Relaxed crystal structures

Sc4SeS5 (Cm), relaxed in r2SCAN:
{"group": "Cm", "cell": {"a": 16.113, "b": 3.726, "c": 7.474, "beta": 102.19}, "sites": [["Sc", "2a", 0.1811, 0, 0.1177], ["Sc", "2a", 0.847, 0, 0.9198], ["Sc", "2a", 0.501, 0, 0.3024], ["Sc", "2a", 0.1749, 0, 0.6133], ["Se", "2a", 0.0139, 0, 0.0394], ["S", "2a", 0.0172, 0, 0.5302], ["S", "2a", 0.3396, 0, 0.1683], ["S", "2a", 0.6787, 0, 0.8688], ["S", "2a", 0.3319, 0, 0.6904], ["S", "2a", 0.6731, 0, 0.3603]]}
